Relaxed structures: P63/mmc Mg(0001) on R3c BiAlO3(11-20)

10 cells of Mg(0001) on 2 of BiAlO3(11-20), with [1-100] along [1-10-1]; the film is strained by −0.9% and −3.4% in the plane and +1.1% along its normal. The learned potential PET-MAD placed the film on the substrate, for up to three pairs of terminations. DFT then relaxed up to 6 Å on each side of the interface, with the rest of the substrate held and the rest of the film rigid, and the same atoms of each slab alone.

The interface (Al28Bi28Mg50O84), relaxed in r2SCAN+rVV10:
190
Lattice="5.3878 0 0 0.1457 15.1867 0 0 0 44.8" pbc="T T F"
O 2.088 2.393 6.969
O 2.161 9.986 6.969
O 1.519 5.845 7.15
O 1.592 13.439 7.15
O 3.318 0.109 7.824
Bi 0.89 3.89 7.759
O 3.391 7.702 7.824
Bi 0.962 11.484 7.759
Bi 0.171 0.002 8.207
Bi 0.243 7.596 8.207
Al 3.016 1.836 8.355
Al 2.897 6.042 8.405
Al 3.089 9.429 8.355
Al 2.97 13.635 8.405
O 2.832 4.226 8.671
O 2.904 11.819 8.671
O 4.528 1.928 9.349
O 4.601 9.522 9.349
O 4.516 6.167 9.472
O 4.589 13.76 9.472
O 1.822 1.906 9.723
O 1.698 6.447 9.678
O 1.895 9.5 9.723
O 1.771 14.04 9.678
O 0.555 4.067 10.667
O 0.628 11.661 10.667
Al 0.255 2.152 10.839
Al 0.328 9.745 10.839
Al 0.34 5.932 10.923
Al 0.413 13.526 10.923
Bi 2.764 3.925 10.971
Bi 2.837 11.519 10.971
Bi 2.682 0.223 11.108
Bi 2.755 7.816 11.108
O 0.401 0.295 11.274
O 0.474 7.888 11.274
O 4.4 2.397 12.215
O 1.914 5.855 12.162
O 4.472 9.991 12.215
O 1.987 13.449 12.162
O 1.726 2.326 12.314
O 1.799 9.92 12.314
O 4.619 5.865 12.441
O 4.691 13.458 12.441
O 3.153 0.262 13.416
O 3.225 7.855 13.416
Bi 0.063 0.044 13.63
Al 3.023 2.116 13.63
Bi 0.099 3.841 13.63
Al 3.06 5.913 13.63
Bi 0.136 7.637 13.63
Al 3.096 9.71 13.63
Bi 0.172 11.434 13.63
Al 3.133 13.506 13.63
O 3.189 4.058 13.844
O 3.262 11.652 13.844
O 4.582 2.068 14.818
O 4.655 9.661 14.818
O 1.712 6.168 14.903
O 1.785 13.762 14.903
O 4.406 6.168 15.032
O 4.479 13.762 15.032
O 1.888 2.068 15.117
O 1.961 9.661 15.117
O 0.495 4.058 16.091
O 0.568 11.652 16.091
Bi 2.757 0.044 16.305
Al 0.33 2.116 16.305
Bi 2.793 3.841 16.305
Al 0.366 5.913 16.305
Bi 2.829 7.637 16.305
Al 0.402 9.71 16.305
Bi 2.866 11.434 16.305
Al 0.439 13.506 16.305
O 0.459 0.262 16.519
O 0.532 7.855 16.519
O 1.925 5.865 17.494
O 1.997 13.458 17.494
O 4.37 2.372 17.578
O 4.442 9.965 17.578
O 1.676 2.372 17.708
O 1.748 9.965 17.708
O 4.619 5.865 17.792
O 4.691 13.458 17.792
O 3.153 0.262 18.767
O 3.225 7.855 18.767
Bi 0.063 0.044 18.981
Al 3.023 2.116 18.981
Bi 0.099 3.841 18.981
Al 3.06 5.913 18.981
Bi 0.136 7.637 18.981
Al 3.096 9.71 18.981
Bi 0.172 11.434 18.981
Al 3.133 13.506 18.981
O 3.189 4.058 19.195
O 3.262 11.652 19.195
O 4.581 2.022 20.162
O 4.637 9.648 20.198
O 1.759 6.128 20.313
O 4.448 6.181 20.339
O 4.554 13.75 20.309
O 1.885 2.057 20.447
O 1.887 13.625 20.375
O 1.955 9.676 20.503
O 0.455 4.061 21.379
O 0.463 11.632 21.462
Bi 2.742 0.254 21.552
Bi 2.755 4.001 21.634
Bi 2.77 7.716 21.623
Bi 2.781 11.583 21.559
Al 0.319 2.078 21.672
Al 0.304 6.005 21.702
Al 0.331 9.699 21.738
Al 0.374 13.58 21.692
O 0.536 0.238 21.782
O 0.564 7.879 21.838
O 1.766 5.658 22.941
O 4.434 2.362 22.964
O 1.703 2.467 22.999
O 4.4 13.269 22.983
O 4.476 5.749 23.052
O 4.31 10.061 23.103
O 1.718 13.179 23.068
O 1.659 10.133 23.181
O 2.957 0.341 23.845
Bi 0.174 4.031 24.028
O 2.915 7.721 23.971
Bi 0.179 11.708 24.091
Al 3.069 13.814 24.108
Al 3.037 2.109 24.191
Al 3.044 5.929 24.237
Al 2.973 9.434 24.214
O 3.33 4.012 24.462
Bi 0.319 0.019 25.435
O 3.219 12.766 25.492
Bi 0.182 7.815 25.564
O 2.861 10.056 25.884
O 2.811 2.183 26.058
O 2.809 5.766 26.11
Mg 3.599 3.963 26.461
Mg 1.954 11.728 26.556
Mg 1.08 2.341 27.012
Mg 4.373 13.241 27.028
Mg 1.127 5.616 27.109
Mg 4.482 10.058 27.106
Mg 3.775 0.958 27.245
Mg 1.849 9.025 27.388
Mg 3.79 6.825 27.457
Mg 1.476 14.481 27.878
O 3.353 14.51 28.095
Mg 0.225 4.028 29.544
Mg 3.126 11.52 29.722
Mg 0.415 7.059 29.899
Mg 2.972 2.532 29.958
Mg 3.009 5.512 30.039
Mg 3.154 8.531 30.039
Mg 0.451 10.073 29.995
Mg 0.324 1.043 30.09
Mg 3.278 14.622 30.056
Mg 0.47 13.024 30.157
Mg 3.966 0.941 32.602
Mg 1.287 2.46 32.602
Mg 3.995 3.978 32.602
Mg 1.316 5.497 32.602
Mg 4.025 7.016 32.602
Mg 1.345 8.534 32.602
Mg 4.054 10.053 32.602
Mg 1.374 11.572 32.602
Mg 4.083 13.09 32.602
Mg 1.403 14.609 32.602
Mg 0.343 0.961 35.221
Mg 3.051 2.479 35.221
Mg 0.372 3.998 35.221
Mg 3.08 5.517 35.221
Mg 0.401 7.035 35.221
Mg 3.11 8.554 35.221
Mg 0.43 10.073 35.221
Mg 3.139 11.591 35.221
Mg 0.459 13.11 35.221
Mg 3.168 14.629 35.221
Mg 3.966 0.939 37.862
Mg 1.287 2.457 37.862
Mg 3.996 3.976 37.862
Mg 1.316 5.495 37.862
Mg 4.025 7.013 37.862
Mg 1.345 8.532 37.862
Mg 4.054 10.051 37.862
Mg 1.374 11.569 37.862
Mg 4.083 13.088 37.862
Mg 1.404 14.607 37.862

The strained slab of P63/mmc Mg(0001) alone (Mg50), relaxed in r2SCAN+rVV10:
50
Lattice="5.3878 0 0 0.1457 15.1867 0 0 0 24" pbc="T T F"
Mg 3.731 0.937 6.749
Mg 1.05 2.456 6.747
Mg 1.079 5.493 6.746
Mg 3.784 7.011 6.743
Mg 1.108 8.533 6.745
Mg 3.815 10.05 6.745
Mg 1.137 11.57 6.742
Mg 3.846 13.086 6.739
Mg 3.757 3.974 6.751
Mg 1.171 14.607 6.751
Mg 0.095 0.967 9.386
Mg 2.804 2.483 9.389
Mg 0.125 4.003 9.387
Mg 2.832 5.521 9.387
Mg 0.153 7.04 9.386
Mg 2.861 8.56 9.385
Mg 0.184 10.076 9.385
Mg 2.893 11.598 9.386
Mg 0.211 13.113 9.385
Mg 2.921 14.632 9.387
Mg 3.727 0.94 12
Mg 1.048 2.458 12
Mg 3.756 3.977 12
Mg 1.077 5.495 12
Mg 3.785 7.014 12
Mg 1.106 8.533 12
Mg 3.814 10.052 12
Mg 1.135 11.57 12
Mg 3.843 13.089 12
Mg 1.164 14.607 12
Mg 0.103 0.959 14.619
Mg 2.812 2.478 14.619
Mg 0.132 3.997 14.619
Mg 2.841 5.515 14.619
Mg 0.162 7.034 14.619
Mg 2.87 8.553 14.619
Mg 0.191 10.071 14.619
Mg 2.899 11.59 14.619
Mg 0.22 13.109 14.619
Mg 2.928 14.627 14.619
Mg 3.727 0.937 17.261
Mg 1.048 2.456 17.261
Mg 3.756 3.975 17.261
Mg 1.077 5.493 17.261
Mg 3.785 7.012 17.261
Mg 1.106 8.531 17.261
Mg 3.814 10.049 17.261
Mg 1.135 11.568 17.261
Mg 3.843 13.087 17.261
Mg 1.164 14.605 17.261

The interface (Al28Bi28Mg50O84), relaxed in r2SCAN+rVV10:
190
Lattice="5.3878 0 0 0.1457 15.1867 0 0 0 44.8" pbc="T T F"
O 4.176 2.322 7.147
O 4.249 9.915 7.147
O 4.414 5.783 7.31
O 4.487 13.376 7.31
Bi 5.238 3.905 8.044
Bi 5.311 11.498 8.044
Bi 5.234 0.099 8.221
O 3.051 0.223 8.21
Bi 5.307 7.692 8.221
O 3.124 7.817 8.21
Al 3.121 2.039 8.609
Al 3.126 5.962 8.648
Al 3.193 9.633 8.609
Al 3.198 13.555 8.648
O 3.176 4.07 8.754
O 3.248 11.663 8.754
O 4.565 1.868 9.688
O 1.668 6.189 9.666
O 4.638 9.461 9.688
O 1.741 13.783 9.666
O 1.837 2.037 9.864
O 4.433 6.305 9.873
O 1.91 9.63 9.864
O 4.505 13.898 9.873
O 0.485 4.061 10.875
O 0.558 11.654 10.875
Al 0.309 2.127 11.084
Al 0.368 5.93 11.089
Al 0.382 9.721 11.084
Al 0.441 13.523 11.089
Bi 2.72 0.138 11.177
Bi 2.724 3.9 11.173
Bi 2.792 7.731 11.177
Bi 2.797 11.493 11.173
O 0.496 0.266 11.421
O 0.569 7.859 11.421
O 1.932 5.84 12.296
O 2.004 13.433 12.296
O 4.388 2.368 12.408
O 4.461 9.962 12.408
O 1.702 2.361 12.493
O 1.775 9.954 12.493
O 4.619 5.865 12.603
O 4.691 13.458 12.603
O 3.153 0.262 13.578
O 3.225 7.855 13.578
Bi 0.063 0.044 13.792
Al 3.023 2.116 13.792
Bi 0.099 3.841 13.792
Al 3.06 5.913 13.792
Bi 0.136 7.637 13.792
Al 3.096 9.71 13.792
Bi 0.172 11.434 13.792
Al 3.133 13.506 13.792
O 3.189 4.058 14.006
O 3.262 11.652 14.006
O 4.582 2.068 14.98
O 4.655 9.661 14.98
O 1.712 6.168 15.065
O 1.785 13.762 15.065
O 4.406 6.168 15.194
O 4.479 13.762 15.194
O 1.888 2.068 15.279
O 1.961 9.661 15.279
O 0.495 4.058 16.253
O 0.568 11.652 16.253
Bi 2.757 0.044 16.467
Al 0.33 2.116 16.467
Bi 2.793 3.841 16.467
Al 0.366 5.913 16.467
Bi 2.829 7.637 16.467
Al 0.402 9.71 16.467
Bi 2.866 11.434 16.467
Al 0.439 13.506 16.467
O 0.459 0.262 16.681
O 0.532 7.855 16.681
O 4.37 2.372 17.74
O 1.925 5.865 17.656
O 4.442 9.965 17.74
O 1.997 13.458 17.656
O 1.676 2.372 17.87
O 1.748 9.965 17.87
O 4.619 5.865 17.954
O 4.691 13.458 17.954
O 3.153 0.262 18.929
O 3.225 7.855 18.929
Bi 0.063 0.044 19.143
Al 3.023 2.116 19.143
Bi 0.099 3.841 19.143
Al 3.06 5.913 19.143
Bi 0.136 7.637 19.143
Al 3.096 9.71 19.143
Bi 0.172 11.434 19.143
Al 3.133 13.506 19.143
O 3.189 4.058 19.357
O 3.262 11.652 19.357
O 4.572 2.057 20.346
O 4.652 9.635 20.33
O 1.817 13.743 20.441
O 1.776 6.124 20.492
O 4.443 6.171 20.493
O 4.497 13.761 20.516
O 1.975 9.624 20.642
O 1.9 2.06 20.658
O 0.54 11.647 21.522
O 0.449 4.051 21.561
Bi 2.77 3.938 21.743
Bi 2.752 7.779 21.715
Bi 2.69 0.117 21.772
Bi 2.875 11.565 21.773
Al 0.267 2.11 21.883
Al 0.268 5.959 21.861
Al 0.333 9.739 21.878
Al 0.372 13.533 21.86
O 0.487 0.263 22
O 0.561 7.862 21.986
O 1.932 13.311 23.037
O 1.682 5.643 23.148
O 4.369 9.988 23.131
O 4.341 2.431 23.189
O 4.377 5.714 23.213
O 1.705 10.098 23.233
O 4.548 13.302 23.244
O 1.641 2.48 23.282
O 2.76 0.267 24.224
O 2.667 7.842 24.196
Bi 0.41 4.102 24.347
Al 3.084 2.149 24.436
Al 3.046 5.966 24.374
Al 3.11 9.693 24.354
Al 3.238 13.549 24.427
Bi 0.563 11.709 24.509
Bi 0.464 7.808 24.915
O 2.766 4.115 24.969
O 2.863 11.694 24.97
Bi 0.797 15.174 24.983
O 3.441 9.436 26.147
O 3.588 1.905 26.199
O 3.407 6.302 26.177
O 3.908 13.899 26.162
Mg 2.331 4.738 26.87
Mg 2.481 11.019 26.9
Mg 2.536 7.883 27.005
Mg 5.058 6.155 27.245
Mg 5.141 9.599 27.171
Mg 4.415 0.345 27.259
Mg 4.797 3.141 27.268
Mg 4.985 12.644 27.323
Mg 1.949 1.743 27.356
Mg 2.226 13.941 27.35
Mg 0.467 7.864 29.738
Mg 3.07 3.319 29.809
Mg 0.436 4.789 29.799
Mg 3.127 6.333 29.833
Mg 3.171 9.368 29.821
Mg 0.511 10.916 29.805
Mg 3.171 12.383 29.799
Mg 3.014 0.264 29.917
Mg 0.325 1.767 29.908
Mg 0.471 13.965 29.904
Mg 4.806 0.277 32.438
Mg 2.126 1.795 32.438
Mg 4.835 3.314 32.438
Mg 2.155 4.833 32.438
Mg 4.864 6.351 32.438
Mg 2.184 7.87 32.438
Mg 4.893 9.389 32.438
Mg 2.214 10.907 32.438
Mg 4.922 12.426 32.438
Mg 2.243 13.945 32.438
Mg 3.041 0.257 35.057
Mg 0.362 1.776 35.057
Mg 3.07 3.294 35.057
Mg 0.391 4.813 35.057
Mg 3.1 6.332 35.057
Mg 0.42 7.85 35.057
Mg 3.129 9.369 35.057
Mg 0.449 10.888 35.057
Mg 3.158 12.406 35.057
Mg 0.479 13.925 35.057
Mg 4.806 0.279 37.699
Mg 2.126 1.798 37.699
Mg 4.835 3.316 37.699
Mg 2.155 4.835 37.699
Mg 4.864 6.354 37.699
Mg 2.184 7.872 37.699
Mg 4.893 9.391 37.699
Mg 2.213 10.91 37.699
Mg 4.922 12.428 37.699
Mg 2.243 13.947 37.699

The interface (Al28Bi28Mg50O84), relaxed in r2SCAN+rVV10:
190
Lattice="5.3878 0 0 0.1457 15.1867 0 0 0 44.8" pbc="T T F"
O 4.513 5.861 7.077
O 4.586 13.454 7.077
O 1.227 2.212 7.233
O 1.3 9.806 7.233
O 3.182 0.384 7.949
O 3.254 7.977 7.949
Bi 5.332 0.047 7.979
Bi 5.405 7.64 7.979
Bi 0.197 3.829 8.197
Bi 0.27 11.422 8.197
Al 2.711 2.104 8.271
O 3.005 3.985 8.292
Al 3.206 5.832 8.318
Al 2.784 9.697 8.271
O 3.078 11.578 8.292
Al 3.279 13.426 8.318
O 4.566 2.132 9.312
O 4.638 9.725 9.312
O 1.723 6.189 9.358
O 1.796 13.782 9.358
O 4.385 6.183 9.676
O 4.458 13.777 9.676
O 1.884 2.035 9.858
O 1.957 9.628 9.858
O 0.515 4.073 10.625
O 0.588 11.667 10.625
Bi 2.764 0.033 10.872
Al 0.294 2.102 10.862
Bi 2.787 3.825 10.943
Al 0.363 5.932 10.874
Bi 2.837 7.627 10.872
Al 0.367 9.695 10.862
Bi 2.86 11.419 10.943
Al 0.436 13.525 10.874
O 0.445 0.254 11.121
O 0.518 7.848 11.121
O 4.35 2.374 12.141
O 1.926 5.852 12.052
O 4.423 9.967 12.141
O 1.999 13.445 12.052
O 1.647 2.416 12.339
O 1.72 10.009 12.339
O 4.619 5.865 12.378
O 4.691 13.458 12.378
O 3.153 0.262 13.352
O 3.225 7.855 13.352
Bi 0.063 0.044 13.566
Al 3.023 2.116 13.566
Bi 0.099 3.841 13.566
Al 3.06 5.913 13.566
Bi 0.136 7.637 13.566
Al 3.096 9.71 13.566
Bi 0.172 11.434 13.566
Al 3.133 13.506 13.566
O 3.189 4.058 13.78
O 3.262 11.652 13.78
O 4.582 2.068 14.755
O 1.712 6.168 14.84
O 4.655 9.661 14.755
O 1.785 13.762 14.84
O 4.406 6.168 14.969
O 4.479 13.762 14.969
O 1.888 2.068 15.053
O 1.961 9.661 15.053
O 0.495 4.058 16.028
O 0.568 11.652 16.028
Bi 2.757 0.044 16.242
Al 0.33 2.116 16.242
Bi 2.793 3.841 16.242
Al 0.366 5.913 16.242
Bi 2.829 7.637 16.242
Al 0.402 9.71 16.242
Bi 2.866 11.434 16.242
Al 0.439 13.506 16.242
O 0.459 0.262 16.456
O 0.532 7.855 16.456
O 1.925 5.865 17.431
O 1.997 13.458 17.431
O 4.37 2.372 17.515
O 4.442 9.965 17.515
O 1.676 2.372 17.645
O 1.748 9.965 17.645
O 4.619 5.865 17.729
O 4.691 13.458 17.729
O 3.153 0.262 18.704
O 3.225 7.855 18.704
Bi 0.063 0.044 18.918
Al 3.023 2.116 18.918
Bi 0.099 3.841 18.918
Al 3.06 5.913 18.918
Bi 0.136 7.637 18.918
Al 3.096 9.71 18.918
Bi 0.172 11.434 18.918
Al 3.133 13.506 18.918
O 3.189 4.058 19.132
O 3.262 11.652 19.132
O 4.589 2.054 20.13
O 4.657 9.659 20.083
O 1.758 6.122 20.223
O 4.437 6.162 20.263
O 1.849 13.735 20.257
O 4.503 13.779 20.287
O 1.913 2.031 20.443
O 1.974 9.646 20.372
O 0.55 11.657 21.336
O 0.476 4.029 21.451
Bi 2.744 7.748 21.483
Bi 2.659 0.092 21.582
Bi 2.72 3.908 21.622
Al 0.29 6.027 21.611
Al 0.393 9.705 21.585
Bi 2.829 11.55 21.557
Al 0.309 2.044 21.664
O 0.563 7.877 21.651
Al 0.341 13.553 21.66
O 0.469 0.228 21.764
O 1.712 5.81 22.828
O 4.489 9.922 22.865
O 1.804 10 22.903
O 1.805 13.334 22.915
O 1.77 2.316 23.04
O 4.448 2.332 23.002
O 4.433 5.883 22.971
O 4.465 13.264 22.997
Bi 0.048 4.146 24.012
Al 2.952 6.035 24.093
Al 3.17 9.681 24.069
Bi 0.199 11.635 24.135
Al 3.132 1.969 24.195
O 2.878 7.868 24.166
Al 3.042 13.469 24.225
O 3.14 0.138 24.337
O 3.199 4.227 24.357
O 3.285 11.539 24.456
Bi 0.425 8.041 24.856
Bi 0.244 15.104 25.241
O 3.645 2.367 25.923
O 2.324 6.08 25.922
O 3.833 9.511 25.887
O 2.347 13.233 25.988
Mg 2.909 4.253 26.313
Mg 3.124 11.319 26.427
Mg 3.03 7.825 26.513
Mg 5.359 2.93 27.018
Mg 0.58 6.026 27.01
Mg 0.108 9.687 27.14
Mg 0.656 12.706 27.096
Mg 2.76 1.627 27.47
Mg 3.297 14.015 27.5
Mg 0.276 0.273 28.03
Mg 4.606 4.907 29.596
Mg 2.075 9.47 29.641
Mg 1.892 3.431 29.703
Mg 4.724 7.931 29.709
Mg 4.749 11.012 29.756
Mg 1.996 6.445 29.892
Mg 2.076 12.48 29.907
Mg 2.083 0.322 30.126
Mg 4.619 1.942 30.056
Mg 4.803 13.933 30.14
Mg 0.208 0.32 32.511
Mg 2.917 1.839 32.511
Mg 0.237 3.357 32.511
Mg 2.946 4.876 32.511
Mg 0.266 6.395 32.511
Mg 2.975 7.913 32.511
Mg 0.295 9.432 32.511
Mg 3.004 10.951 32.511
Mg 0.325 12.469 32.511
Mg 3.033 13.988 32.511
Mg 1.972 0.34 35.13
Mg 4.681 1.858 35.13
Mg 2.001 3.377 35.13
Mg 4.71 4.896 35.13
Mg 2.03 6.415 35.13
Mg 4.739 7.933 35.13
Mg 2.06 9.452 35.13
Mg 4.768 10.97 35.13
Mg 2.089 12.489 35.13
Mg 4.797 14.008 35.13
Mg 0.208 0.318 37.772
Mg 2.917 1.837 37.772
Mg 0.237 3.355 37.772
Mg 2.946 4.874 37.772
Mg 0.266 6.393 37.772
Mg 2.975 7.911 37.772
Mg 0.296 9.43 37.772
Mg 3.004 10.949 37.772
Mg 0.325 12.467 37.772
Mg 3.033 13.986 37.772
